Relaxed point defects in P9As2 (C2/c)

Each is one defect in a periodic cell, named by the atoms that it adds and removes. Nearby atoms may have rearranged, and its site needn't be the most stable one. Unless it was free, the lattice is the bulk crystal's, which may come from another functional.

One As vacancy (As15P72, charge +1), loosely relaxed in r2SCAN+rVV10:
87
Lattice="0 9.5049 0 9.6837 0 0.0453 -3.3435 0 -21.7164" pbc="T T T"
As -1.129 3.84 -20.943
P 5.877 1.676 -20.765
P 1.6 5.977 -20.737
P 3.75 1.762 -20.209
P -0.589 6.034 -20.209
P 6.319 3.785 -20.144
P 2.307 7.999 -20.022
As 4.553 7.326 -19.413
P -2.769 0.358 -19.313
As -0.025 2.4 -19.172
P 2.506 4.683 -19.119
P 3.698 1.184 -18.125
P -0.662 5.633 -18.062
P 6.588 3.539 -17.996
P 5.282 9.136 -17.993
P -1.848 1.743 -17.827
P 0.872 4.063 -17.777
P 2.081 7.938 -17.836
P 3.374 6.16 -17.656
P -0.047 7.651 -17.436
P 4.589 3.063 -17.307
P 0.113 7.723 -15.261
P 4.933 2.975 -15.169
P 1.549 1.819 -14.775
P -0.951 4.324 -14.818
P 6.404 6.602 -14.832
P 3.865 9.084 -14.773
P -1.922 8.332 -14.723
P 5.576 0.964 -14.606
P 2.902 3.551 -14.588
P 0.756 5.725 -14.643
As -0.212 2.588 -13.436
P 7.201 5.112 -13.381
As 4.657 7.334 -13.449
P 2.352 0.328 -13.336
P 0.809 6.103 -12.477
P -1.555 8.427 -12.547
P 5.642 1.344 -12.438
P 3.265 3.64 -12.427
P -1.326 6.317 -11.902
P 3.516 1.524 -11.811
As 1.064 3.916 -11.682
As 5.949 8.658 -11.693
As 0.428 0.901 -9.984
As 5.298 5.638 -9.968
P 7.678 3.251 -9.788
P 2.863 8.026 -9.849
P 0.728 8.205 -9.256
P 7.913 1.13 -9.182
P 5.546 3.443 -9.202
P 3.093 5.904 -9.246
P -0.854 4.435 -8.289
P 4.01 9.205 -8.298
As 1.706 2.217 -8.219
As 6.562 6.957 -8.197
P 3.429 5.963 -7.077
P 0.772 8.559 -7.087
P 8.26 1.196 -7.008
P 5.589 3.804 -7.03
P 2.471 0.455 -6.893
P -0.067 2.923 -6.861
P 4.782 7.689 -6.862
P 7.291 5.2 -6.845
P 1.407 6.551 -6.496
P 6.232 1.8 -6.432
P 6.523 1.814 -4.272
P 1.715 6.546 -4.343
P 7.996 7.697 -3.855
P 0.615 0.456 -3.845
P 3.105 2.974 -3.84
P 5.411 5.254 -3.813
P 4.497 1.281 -3.66
P -0.305 5.988 -3.741
P 2.303 8.551 -3.701
P 7.088 3.835 -3.648
As 1.364 2.191 -2.48
As 6.231 6.997 -2.486
P 3.892 4.481 -2.403
P 8.792 9.166 -2.39
P 0.058 5.861 -1.59
P 4.865 1.158 -1.504
P 7.165 3.479 -1.486
P 2.404 8.162 -1.542
P 5.033 3.289 -0.885
P 0.277 7.962 -0.937
As 2.676 0.837 -0.766
As 7.54 5.674 -0.779

One As vacancy (As15P72, charge +3), relaxed in r2SCAN+rVV10:
87
Lattice="0 9.5049 0 9.6837 0 0.0453 -3.3435 0 -21.7164" pbc="T T T"
As 3.024 9.298 -21.522
As -1.153 3.8 -20.906
P 1.223 6.322 -20.89
P 6.002 1.526 -20.621
P -0.893 6.043 -20.29
P 3.832 1.603 -20.174
P 6.302 3.675 -20.165
P 1.19 8.444 -20.238
P 2.356 5.214 -19.304
As 0.04 2.549 -19.04
P -2.709 0.456 -18.946
P -0.738 5.783 -18.115
P 1.801 8.336 -18.131
P 3.713 1.248 -18.01
P 6.558 3.708 -18
P 0.898 4.362 -17.808
P 2.97 6.591 -17.743
P -1.778 1.997 -17.635
P 5.36 9.424 -17.454
P 4.499 3.241 -17.436
P -0.276 7.781 -17.425
P 4.839 2.916 -15.321
P 0.015 7.725 -15.271
P 5.319 0.742 -14.997
P 1.481 1.763 -14.882
P -0.974 4.281 -14.885
P 6.33 6.488 -14.886
P 3.616 8.818 -14.875
P 2.825 3.493 -14.666
P 0.709 5.719 -14.684
P -2.04 8.248 -14.708
As -0.253 2.536 -13.506
As 4.552 7.154 -13.512
P 2.239 0.241 -13.431
P 7.156 5.012 -13.442
P 5.673 1.177 -12.735
P 3.259 3.582 -12.523
P 0.764 6.054 -12.507
P -1.644 8.317 -12.547
P 3.597 1.443 -12.053
P -1.38 6.208 -11.936
As 5.824 8.558 -11.81
As 1.05 3.843 -11.748
As 0.516 0.872 -9.956
As 5.377 5.581 -9.93
P 2.947 8.013 -9.818
P 7.736 3.215 -9.75
P 7.992 1.098 -9.164
P 3.167 5.878 -9.245
P 0.81 8.174 -9.236
P 5.612 3.393 -9.135
P -0.766 4.403 -8.269
P 4.107 9.175 -8.257
As 1.789 2.185 -8.187
As 6.638 6.918 -8.167
P 3.506 5.925 -7.076
P 0.855 8.532 -7.063
P 8.358 1.156 -6.985
P 5.682 3.78 -6.955
P 2.559 0.424 -6.864
P 0.014 2.895 -6.831
P 7.394 5.174 -6.814
P 4.86 7.643 -6.829
P 1.486 6.517 -6.478
P 6.343 1.771 -6.338
P 1.801 6.514 -4.319
P 6.803 1.756 -4.189
P 0.691 0.413 -3.833
P 3.435 2.682 -3.786
P 5.542 5.153 -3.776
P 8.063 7.691 -3.836
P -0.231 5.993 -3.721
P 2.375 8.525 -3.677
P 4.851 1.021 -3.473
P 7.239 3.775 -3.524
As 1.539 2.121 -2.501
As 6.332 6.918 -2.451
P 4.02 4.335 -2.396
P 8.866 9.15 -2.362
P 0.128 5.854 -1.562
P 2.453 8.125 -1.513
P 7.304 3.461 -1.361
P 4.882 1.229 -1.246
P 0.334 7.945 -0.897
P 5.165 3.364 -0.731
As 7.647 5.667 -0.667
As 2.636 0.789 -0.645

One As vacancy (As15P72, charge -1), loosely relaxed in r2SCAN+rVV10:
87
Lattice="0 9.5049 0 9.6837 0 0.0453 -3.3435 0 -21.7164" pbc="T T T"
As -1.32 3.765 -20.873
P 0.991 6.251 -20.913
P 6.091 1.23 -20.62
P 1.249 8.346 -20.583
P -1.094 5.986 -20.188
P 6.182 3.391 -20.083
P 4.064 0.694 -19.856
As 4.71 7.881 -19.564
P 2.314 5.288 -19.362
P -2.217 0.246 -19.19
As 0.13 2.629 -19.132
P 1.52 8.538 -18.445
P 3.033 6.987 -18.093
P -0.88 5.761 -18.013
P 6.618 3.429 -17.944
P 0.907 4.461 -17.881
P 6.039 8.77 -17.775
P 4.314 0.665 -17.675
P -1.584 1.821 -17.746
P -0.293 7.8 -17.494
P 4.648 2.772 -17.276
P 0.124 7.794 -15.342
P 5.003 2.985 -15.13
P 1.622 1.894 -14.771
P -0.915 4.395 -14.821
P 0.79 5.798 -14.699
P 6.426 6.641 -14.743
P -1.884 8.374 -14.669
P 3.891 9.073 -14.663
P 2.987 3.609 -14.56
P 5.583 0.985 -14.485
As -0.151 2.668 -13.449
P 2.355 0.387 -13.299
P 7.272 5.157 -13.328
As 4.712 7.358 -13.31
P 0.869 6.177 -12.528
P -1.501 8.474 -12.503
P 3.305 3.684 -12.393
P 5.642 1.365 -12.334
P -1.239 6.366 -11.869
P 3.501 1.566 -11.752
As 1.103 4.005 -11.691
As 6.016 8.683 -11.595
As 0.44 0.941 -10.023
As 5.331 5.656 -10.002
P 2.901 8.062 -9.873
P 7.698 3.269 -9.799
P 3.125 5.937 -9.282
P 0.76 8.243 -9.305
P 7.938 1.152 -9.185
P 5.564 3.468 -9.221
P -0.855 4.445 -8.287
P 4.02 9.219 -8.29
As 1.695 2.217 -8.218
As 6.557 6.949 -8.189
P 5.59 3.804 -7.052
P 3.424 5.973 -7.111
P 0.773 8.56 -7.133
P 8.265 1.212 -7.014
P 2.467 0.456 -6.892
P 4.778 7.693 -6.857
P -0.065 2.939 -6.85
P 7.288 5.196 -6.833
P 1.392 6.545 -6.552
P 6.235 1.806 -6.457
P 1.652 6.516 -4.394
P 6.473 1.811 -4.296
P 0.56 0.421 -3.895
P 7.938 7.633 -3.891
P 3.057 2.961 -3.827
P 5.323 5.21 -3.762
P -0.361 5.915 -3.82
P 2.256 8.514 -3.797
P 4.449 1.262 -3.725
P 7.019 3.82 -3.654
As 1.35 2.097 -2.473
As 6.214 6.932 -2.451
P 8.761 9.094 -2.446
P 3.835 4.411 -2.333
P 0.011 5.786 -1.657
P 2.385 8.081 -1.66
P 4.87 1.08 -1.59
P 7.155 3.409 -1.51
P 0.274 7.88 -1.018
P 5.046 3.173 -0.876
As 2.702 0.724 -0.774
As 7.526 5.59 -0.746

One As vacancy (As15P72, charge -3), loosely relaxed in r2SCAN+rVV10:
87
Lattice="0 9.5049 0 9.6837 0 0.0453 -3.3435 0 -21.7164" pbc="T T T"
P 1.358 6.047 -20.898
As -1.136 3.765 -20.839
P 6.131 1.467 -20.535
P 1.748 8.16 -20.365
As 4.083 8.155 -20.319
P 4.004 1.235 -20.242
P -0.739 5.975 -20.249
P 6.339 3.619 -20.106
P 2.498 4.827 -19.409
As 0.019 2.476 -18.984
P -2.619 0.399 -18.806
P 3.607 6.346 -18.349
P 2.207 8.036 -18.234
P -0.604 5.72 -18.068
P 3.838 1.246 -18.038
P 6.586 3.762 -17.942
P 1.019 4.266 -17.867
P -1.793 2.019 -17.599
P 0.133 7.701 -17.529
P 4.526 3.23 -17.418
P 5.389 9.363 -17.427
P 0.172 7.728 -15.357
P 4.928 2.934 -15.304
P 5.547 0.836 -14.968
P -0.884 4.367 -14.906
P 6.406 6.596 -14.946
P -1.896 8.331 -14.867
P 1.547 1.781 -14.823
P 3.775 8.965 -14.837
P 0.826 5.754 -14.679
P 2.923 3.482 -14.631
As -0.233 2.595 -13.53
P 7.233 5.135 -13.493
As 4.663 7.262 -13.513
P 2.325 0.277 -13.374
P -1.572 8.469 -12.687
P 5.56 1.357 -12.63
P 3.239 3.575 -12.459
P 0.796 6.116 -12.511
P -1.349 6.368 -11.996
P 3.5 1.463 -11.834
As 1.033 3.905 -11.755
As 5.932 8.716 -11.834
As 0.379 0.915 -10.05
As 5.179 5.665 -9.987
P 7.586 3.29 -9.849
P 2.778 8.023 -9.83
P 0.636 8.231 -9.256
P 7.848 1.169 -9.242
P 5.467 3.465 -9.217
P 2.985 5.907 -9.199
P -0.935 4.477 -8.358
As 1.643 2.217 -8.275
P 3.911 9.202 -8.273
As 6.439 6.982 -8.22
P 8.201 1.254 -7.077
P 5.542 3.827 -7.051
P 0.666 8.584 -7.085
P 3.318 5.978 -7.028
P 2.364 0.481 -6.879
P -0.123 2.973 -6.924
P 7.234 5.233 -6.878
P 4.683 7.7 -6.827
P 6.189 1.826 -6.463
P 1.287 6.582 -6.463
P 6.526 1.829 -4.303
P 1.568 6.613 -4.301
P 3.143 2.917 -3.765
P 0.502 0.535 -3.657
P 4.532 1.201 -3.708
P 7.136 3.809 -3.663
P 5.454 5.253 -3.671
P 2.181 8.616 -3.714
P -0.441 6.109 -3.633
P 7.892 7.834 -3.58
As 1.475 2.157 -2.302
P 3.99 4.351 -2.307
As 6.234 6.938 -2.187
P 8.76 9.224 -2.089
P 4.976 1.023 -1.573
P 2.428 8.13 -1.592
P 7.298 3.347 -1.527
P 0.051 5.894 -1.508
P 5.212 3.102 -0.866
P 0.351 7.953 -0.781
As 2.839 0.722 -0.694
As 7.595 5.559 -0.582

One P vacancy (As16P71, charge +1), loosely relaxed in r2SCAN+rVV10:
87
Lattice="0 9.5049 0 9.6837 0 0.0453 -3.3435 0 -21.7164" pbc="T T T"
P 6.172 1.6 -21.02
As 3.591 8.507 -20.975
As -1.294 4.057 -20.947
P 1.1 6.398 -20.719
P 6.151 3.697 -20.312
P 4.094 1.21 -20.243
P 1.377 8.506 -20.178
P -1.022 6.226 -20.122
P -2.583 0.514 -19.307
As -0.015 2.707 -19.212
P 2.285 5.267 -19.153
As 4.761 7.537 -18.945
P 5.037 0.434 -18.396
P 6.312 3.539 -18.12
P -0.939 5.814 -17.975
P 1.662 8.505 -17.997
P -1.811 1.983 -17.87
P 0.757 4.419 -17.803
P 2.976 6.781 -17.664
P 4.49 2.482 -17.445
P -0.343 7.844 -17.315
P 4.973 2.774 -15.314
P 0.119 7.696 -15.184
P 1.574 1.735 -14.844
P -0.927 4.244 -14.803
P 6.447 6.534 -14.759
P 3.89 8.93 -14.782
P 5.608 0.784 -14.679
P 2.951 3.452 -14.733
P 0.772 5.661 -14.651
P -1.879 8.252 -14.534
As -0.143 2.508 -13.452
P 2.384 0.265 -13.384
P 7.225 4.996 -13.351
As 4.67 7.216 -13.4
P 3.359 3.589 -12.571
P 5.718 1.233 -12.515
P 0.831 6.024 -12.478
P -1.552 8.276 -12.372
P 3.595 1.486 -11.913
P -1.294 6.146 -11.825
As 1.187 3.837 -11.735
As 5.917 8.581 -11.642
As 0.483 0.85 -9.959
As 5.301 5.607 -9.923
P 7.742 3.219 -9.796
P 2.879 7.961 -9.782
P 7.965 1.105 -9.176
P 5.609 3.407 -9.202
P 3.107 5.845 -9.157
P 0.748 8.161 -9.2
P -0.794 4.407 -8.294
As 1.752 2.17 -8.191
As 6.586 6.925 -8.164
P 4.031 9.154 -8.244
P 8.306 1.174 -7.004
P 5.644 3.766 -7.033
P 3.46 5.926 -6.981
P 0.787 8.529 -7.033
P -0.022 2.903 -6.85
P 2.493 0.414 -6.844
P 7.35 5.161 -6.842
P 4.819 7.65 -6.805
P 6.282 1.763 -6.425
P 1.43 6.537 -6.415
P 6.579 1.774 -4.268
P 1.675 6.604 -4.25
P 3.202 2.916 -3.921
P 5.509 5.176 -3.873
P 0.536 0.529 -3.821
P 7.94 7.795 -3.822
P 4.567 1.199 -3.679
P 7.201 3.767 -3.657
P -0.365 6.097 -3.686
P 2.211 8.629 -3.633
As 1.413 2.275 -2.545
P 3.968 4.427 -2.489
As 6.194 6.944 -2.515
P 8.692 9.289 -2.35
P 4.871 1.151 -1.503
P 7.229 3.439 -1.488
P -0.027 5.979 -1.529
P 2.299 8.275 -1.475
P 5.1 3.266 -0.922
P 0.163 8.093 -0.891
As 2.651 0.967 -0.765
As 7.473 5.651 -0.75

One P vacancy (As16P71, charge -1), loosely relaxed in r2SCAN+rVV10:
87
Lattice="0 9.5049 0 9.6837 0 0.0453 -3.3435 0 -21.7164" pbc="T T T"
P 6.301 1.321 -20.994
As -1.145 3.972 -20.918
As 3.62 8.624 -20.837
P 1.172 6.384 -20.645
P 4.166 1.345 -20.414
P 6.307 3.453 -20.424
P -0.97 6.172 -20.115
P 1.408 8.505 -20.07
P -2.355 0.273 -19.267
As -0.008 2.697 -19.09
P 2.302 5.229 -19.054
As 4.856 7.463 -18.991
P 4.394 1.625 -18.196
P 6.056 3.24 -18.22
P -0.966 5.817 -17.952
P -1.849 1.907 -17.875
P 1.718 8.469 -17.899
P 5.693 9.306 -17.822
P 0.734 4.437 -17.719
P 3.072 6.761 -17.634
P -0.309 7.825 -17.275
P 5.039 2.859 -15.308
P 0.08 7.687 -15.141
P 1.624 1.815 -14.819
P -0.953 4.261 -14.778
P 3.961 9.06 -14.751
P 3.066 3.478 -14.656
P 6.41 6.553 -14.744
P 0.752 5.666 -14.605
P -1.934 8.288 -14.552
P 5.617 0.979 -14.482
As -0.154 2.509 -13.462
P 2.365 0.284 -13.385
As 4.624 7.269 -13.412
P 7.188 5.013 -13.333
P 3.299 3.581 -12.47
P 0.796 6.027 -12.435
P -1.611 8.315 -12.379
P 5.615 1.238 -12.314
P 3.467 1.468 -11.808
P -1.333 6.188 -11.83
As 1.108 3.836 -11.696
As 5.87 8.537 -11.59
As 0.448 0.837 -10.028
As 5.266 5.587 -9.992
P 7.705 3.219 -9.839
P 2.848 7.958 -9.824
P 7.944 1.107 -9.209
P 5.577 3.404 -9.219
P 3.092 5.853 -9.17
P 0.727 8.169 -9.209
As 1.727 2.174 -8.28
P -0.817 4.412 -8.349
As 6.572 6.919 -8.262
P 4.023 9.174 -8.321
P 5.643 3.787 -7.061
P 8.302 1.189 -7.049
P 3.479 5.969 -7.006
P 0.808 8.566 -7.048
P 2.511 0.456 -6.903
P -0.022 2.917 -6.909
P 7.347 5.192 -6.893
P 4.843 7.695 -6.877
P 6.283 1.783 -6.47
P 1.458 6.581 -6.421
P 6.587 1.811 -4.321
P 1.711 6.639 -4.258
P 3.203 2.952 -3.894
P 5.519 5.23 -3.869
P 0.552 0.562 -3.776
P 7.216 3.813 -3.755
P 7.965 7.802 -3.786
P 4.578 1.227 -3.738
P -0.323 6.108 -3.698
P 2.23 8.664 -3.621
As 1.441 2.296 -2.483
P 4.034 4.421 -2.46
As 6.238 6.944 -2.456
P 8.723 9.283 -2.312
P 4.938 1.12 -1.582
P 7.33 3.42 -1.607
P 0.047 5.968 -1.55
P 2.329 8.283 -1.468
P 5.22 3.216 -0.964
P 0.201 8.075 -0.858
As 2.733 0.974 -0.762
As 7.561 5.589 -0.756

One P vacancy (As16P71, charge -3), loosely relaxed in r2SCAN+rVV10:
87
Lattice="0 9.5049 0 9.6837 0 0.0453 -3.3435 0 -21.7164" pbc="T T T"
P 6.18 1.439 -20.921
As -1.018 3.73 -20.743
As 3.916 8.407 -20.666
P 1.332 6.194 -20.624
P -0.83 6.004 -20.178
P 4.155 1.19 -20.066
P 6.381 3.494 -20.095
P 1.637 8.324 -20.127
P -2.217 0.192 -19.767
P 2.385 5.086 -18.979
As -0.027 2.569 -18.788
As 5.025 7.387 -18.695
P -0.884 5.815 -17.982
P 4.617 0.785 -17.921
P 6.763 3.101 -17.942
P 1.836 8.364 -17.93
P 6.843 0.881 -17.804
P 0.76 4.39 -17.679
P 3.158 6.644 -17.605
P 4.546 3.003 -17.432
P -0.244 7.849 -17.449
P 4.848 3.079 -15.265
P 0.013 7.811 -15.28
P 1.469 1.919 -14.84
P -1.061 4.405 -14.828
P 6.318 6.685 -14.825
P 3.806 9.182 -14.827
P 0.645 5.806 -14.653
P -2.002 8.406 -14.673
P 5.485 1.089 -14.599
P 2.833 3.641 -14.649
As -0.292 2.655 -13.476
As 4.551 7.425 -13.467
P 2.261 0.41 -13.401
P 7.092 5.181 -13.375
P 3.166 3.719 -12.481
P 0.685 6.182 -12.487
P -1.663 8.477 -12.503
P 5.52 1.414 -12.435
P 3.386 1.592 -11.851
P -1.443 6.363 -11.876
As 0.973 3.981 -11.713
As 5.814 8.714 -11.69
As 0.422 0.888 -10.073
As 5.233 5.65 -10.044
P 7.671 3.303 -9.877
P 2.8 8.016 -9.881
P 7.913 1.173 -9.269
P 5.534 3.463 -9.261
P 3.027 5.897 -9.256
P 0.673 8.193 -9.25
P -0.864 4.485 -8.382
P 3.962 9.209 -8.352
As 1.693 2.246 -8.325
As 6.517 6.973 -8.284
P 8.267 1.249 -7.113
P 5.588 3.82 -7.095
P 3.399 5.98 -7.1
P 0.743 8.59 -7.09
P -0.057 2.987 -6.95
P 2.445 0.506 -6.947
P 7.292 5.243 -6.92
P 4.763 7.715 -6.914
P 6.246 1.812 -6.523
P 1.39 6.582 -6.509
P 6.585 1.784 -4.378
P 1.711 6.573 -4.348
P 3.212 2.904 -3.806
P 7.209 3.773 -3.763
P 5.515 5.189 -3.785
P 0.61 0.488 -3.739
P 4.597 1.194 -3.75
P -0.29 6.003 -3.726
P 8.014 7.707 -3.734
P 2.289 8.572 -3.72
As 1.519 2.144 -2.356
P 4.065 4.343 -2.358
As 6.323 6.858 -2.355
P 8.839 9.146 -2.256
P 5.046 1.024 -1.618
P 7.385 3.331 -1.623
P 0.151 5.817 -1.593
P 2.483 8.101 -1.598
P 5.302 3.102 -0.92
P 0.391 7.895 -0.889
As 2.892 0.745 -0.722
As 7.678 5.467 -0.712

One P vacancy (As16P71, charge -2, atomic moments summing to 0.5 μB), loosely relaxed in r2SCAN+rVV10:
87
Lattice="0 9.5049 0 9.6837 0 0.0453 -3.3435 0 -21.7164" pbc="T T T"
P 6.204 1.43 -20.91
As -1.015 3.738 -20.771
As 3.896 8.411 -20.68
P 1.324 6.209 -20.609
P -0.842 6.005 -20.192
P 4.159 1.196 -20.092
P 6.392 3.481 -20.102
P 1.615 8.345 -20.144
P -2.216 0.182 -19.707
P 2.388 5.119 -18.957
As 0.079 2.573 -18.883
As 4.983 7.382 -18.703
P -0.892 5.789 -17.998
P 4.602 0.784 -17.944
P 6.77 3.071 -17.943
P 1.794 8.386 -17.946
P 6.816 0.855 -17.759
P 0.763 4.381 -17.675
P 3.124 6.689 -17.564
P -0.275 7.831 -17.451
P 4.573 3.018 -17.427
P 4.863 3.079 -15.259
P 0.007 7.811 -15.284
P 1.478 1.929 -14.845
P -1.067 4.408 -14.831
P 6.309 6.689 -14.818
P 3.811 9.179 -14.829
P 2.845 3.649 -14.657
P 0.641 5.807 -14.658
P -2.007 8.405 -14.671
P 5.49 1.084 -14.599
As -0.298 2.651 -13.495
As 4.536 7.415 -13.47
P 2.262 0.413 -13.414
P 7.084 5.173 -13.377
P 3.171 3.715 -12.488
P 0.678 6.169 -12.489
P -1.673 8.469 -12.498
P 5.517 1.413 -12.437
P 3.385 1.597 -11.855
P -1.447 6.353 -11.878
As 0.976 3.973 -11.737
As 5.811 8.714 -11.704
As 0.418 0.896 -10.078
As 5.229 5.655 -10.039
P 7.66 3.297 -9.886
P 2.803 8.022 -9.871
P 7.908 1.179 -9.278
P 5.537 3.471 -9.258
P 0.679 8.224 -9.26
P 3.045 5.908 -9.248
P -0.866 4.474 -8.388
As 1.692 2.22 -8.317
As 6.516 6.97 -8.28
P 3.968 9.211 -8.341
P 8.264 1.245 -7.12
P 5.6 3.827 -7.09
P 3.405 5.987 -7.084
P 0.747 8.59 -7.091
P -0.065 2.968 -6.958
P 2.444 0.491 -6.935
P 7.296 5.235 -6.922
P 4.767 7.709 -6.907
P 6.254 1.819 -6.514
P 1.387 6.586 -6.496
P 6.598 1.777 -4.371
P 1.703 6.582 -4.344
P 4.607 1.183 -3.756
P 3.22 2.896 -3.817
P 7.233 3.763 -3.761
P 5.538 5.182 -3.787
P 0.592 0.495 -3.72
P -0.303 6.023 -3.718
P 8.001 7.726 -3.715
P 2.276 8.585 -3.711
As 1.53 2.153 -2.355
P 4.081 4.331 -2.371
As 6.324 6.846 -2.339
P 8.824 9.161 -2.229
P 5.05 1.009 -1.623
P 7.404 3.317 -1.619
P 0.151 5.825 -1.586
P 2.483 8.112 -1.586
P 5.315 3.091 -0.93
P 0.386 7.905 -0.872
As 2.897 0.754 -0.73
As 7.687 5.455 -0.699

One interstitial As atom (As17P72, charge +1), loosely relaxed in r2SCAN+rVV10:
89
Lattice="0 9.5049 0 9.6837 0 0.0453 -3.3435 0 -21.7164" pbc="T T T"
As -1.298 4.022 -21.048
As 3.49 8.691 -20.978
P 6.011 1.511 -20.871
P 1.064 6.376 -20.757
P 3.945 1.3 -20.091
P 6.279 3.576 -20.1
P -1.052 6.17 -20.145
P 1.319 8.479 -20.13
P -2.382 0.172 -19.634
As 0.174 2.658 -19.509
As 4.805 7.236 -19.381
P 2.25 5.169 -19.252
P -1.432 1.581 -18.211
P 5.904 8.823 -18.07
P 4.24 0.746 -17.974
P 6.862 3.265 -18.008
P -0.956 5.74 -17.985
P 1.724 8.374 -17.975
P 0.747 4.296 -17.917
P 3.112 6.644 -17.86
P 4.829 2.766 -17.367
P -0.276 7.729 -17.378
As -2.237 0.611 -15.44
P 5.045 2.908 -15.197
P 0.124 7.711 -15.232
P 1.605 1.8 -14.765
P -0.944 4.287 -14.748
P 6.324 6.477 -14.668
P 3.854 8.941 -14.678
P 3.014 3.496 -14.603
P 0.741 5.715 -14.586
P 5.474 0.923 -14.376
P -1.889 8.116 -14.444
As -0.118 2.581 -13.359
P 2.364 0.312 -13.293
P 7.233 5.03 -13.249
As 4.631 7.261 -13.237
P 3.388 3.634 -12.437
P 0.852 6.127 -12.43
P -1.54 8.337 -12.286
P 5.642 1.297 -12.221
P 3.501 1.529 -11.724
As 1.201 3.944 -11.663
P -1.263 6.215 -11.738
As 5.931 8.591 -11.498
As 0.528 0.908 -9.995
As 5.342 5.644 -9.952
P 7.778 3.267 -9.818
P 2.922 8.002 -9.813
P 0.784 8.209 -9.261
P 8.006 1.144 -9.228
P 5.639 3.442 -9.248
P 3.142 5.881 -9.205
P -0.781 4.428 -8.287
P 4.051 9.176 -8.252
As 1.759 2.193 -8.182
As 6.593 6.935 -8.156
P 8.304 1.178 -7.052
P 5.645 3.77 -7.08
P 0.797 8.537 -7.089
P 3.46 5.937 -7.028
P 2.499 0.419 -6.857
P -0.03 2.904 -6.849
P 7.349 5.163 -6.844
P 4.816 7.662 -6.811
P 6.272 1.759 -6.499
P 1.426 6.537 -6.48
P 6.538 1.749 -4.343
P 1.657 6.561 -4.315
P 3.147 2.911 -4.011
P 5.48 5.154 -3.964
P 0.529 0.475 -3.913
P 7.926 7.742 -3.92
P 4.512 1.192 -3.792
P -0.383 6.045 -3.763
P 7.169 3.743 -3.748
P 2.204 8.578 -3.69
As 1.361 2.242 -2.641
P 3.94 4.406 -2.578
As 6.171 6.918 -2.609
P 8.67 9.247 -2.457
P 4.827 1.119 -1.622
P 7.205 3.417 -1.581
P -0.058 5.94 -1.601
P 2.26 8.238 -1.53
P 5.075 3.229 -1.028
P 0.119 8.056 -0.968
As 2.623 0.947 -0.866
As 7.438 5.617 -0.832

One interstitial As atom (As17P72, charge +3), loosely relaxed in r2SCAN+rVV10:
89
Lattice="0 9.5049 0 9.6837 0 0.0453 -3.3435 0 -21.7164" pbc="T T T"
As -1.248 3.769 -20.958
As 3.718 8.486 -21.028
P 1.243 6.104 -20.849
P 6.008 1.424 -20.745
P 3.892 1.156 -20.169
P -0.875 5.954 -20.184
P 1.54 8.208 -20.227
P 6.23 3.533 -20.125
P 2.431 4.817 -19.403
As 5.071 7.123 -19.379
P -2.424 0.241 -19.299
As 0.036 2.429 -19.213
P 1.948 7.785 -18.108
P 4.253 0.749 -18.027
P 6.578 3.432 -17.967
P -0.736 5.541 -18.033
P 3.424 6.182 -17.961
P 0.946 4.13 -17.894
P 5.855 8.763 -17.875
P -1.708 1.727 -17.806
P 4.552 2.843 -17.381
P -0.133 7.574 -17.446
As 2.376 0.162 -16.709
P 0.136 7.763 -15.291
P 4.817 3.075 -15.228
P 6.461 6.729 -14.878
P -0.942 4.399 -14.728
P -1.888 8.488 -14.738
P 5.576 1.121 -14.617
P 2.811 3.644 -14.565
P 0.783 5.802 -14.589
P 3.818 9.288 -14.608
P 1.393 1.958 -14.525
As 4.664 7.361 -13.505
P 7.208 5.277 -13.361
As -0.276 2.801 -13.15
P 2.283 0.485 -13.134
P -1.547 8.568 -12.552
P 5.637 1.453 -12.447
P 3.298 3.82 -12.429
P 0.833 6.289 -12.447
P -1.307 6.476 -11.874
P 3.544 1.723 -11.728
As 5.937 8.736 -11.73
As 1.147 4.159 -11.533
As 0.442 0.99 -9.974
As 5.321 5.747 -9.956
P 7.687 3.345 -9.786
P 2.881 8.125 -9.835
P 3.11 5.995 -9.266
P 0.734 8.283 -9.28
P 7.908 1.21 -9.225
P 5.549 3.536 -9.233
As 1.674 2.271 -8.154
P -0.87 4.49 -8.246
P 4 9.271 -8.247
As 6.546 7.024 -8.129
P 3.401 6.009 -7.089
P 0.736 8.596 -7.101
P 8.208 1.22 -7.036
P 5.547 3.843 -7.047
P 2.432 0.487 -6.856
P -0.13 2.946 -6.822
P 7.252 5.23 -6.813
P 4.743 7.734 -6.816
P 6.18 1.826 -6.463
P 1.369 6.577 -6.526
P 1.683 6.531 -4.372
P 6.479 1.785 -4.299
P 0.572 0.426 -3.899
P 3.062 2.961 -3.869
P 7.969 7.652 -3.918
P 5.366 5.194 -3.841
P -0.329 5.948 -3.777
P 4.456 1.277 -3.661
P 2.266 8.532 -3.723
P 7.04 3.786 -3.633
As 6.199 6.947 -2.556
As 1.301 2.175 -2.542
P 8.742 9.141 -2.459
P 3.824 4.473 -2.422
P 0.004 5.835 -1.607
P 2.353 8.155 -1.563
P 4.786 1.165 -1.498
P 7.108 3.429 -1.472
P 0.226 7.946 -0.991
P 4.965 3.292 -0.887
As 2.586 0.851 -0.806
As 7.486 5.632 -0.813
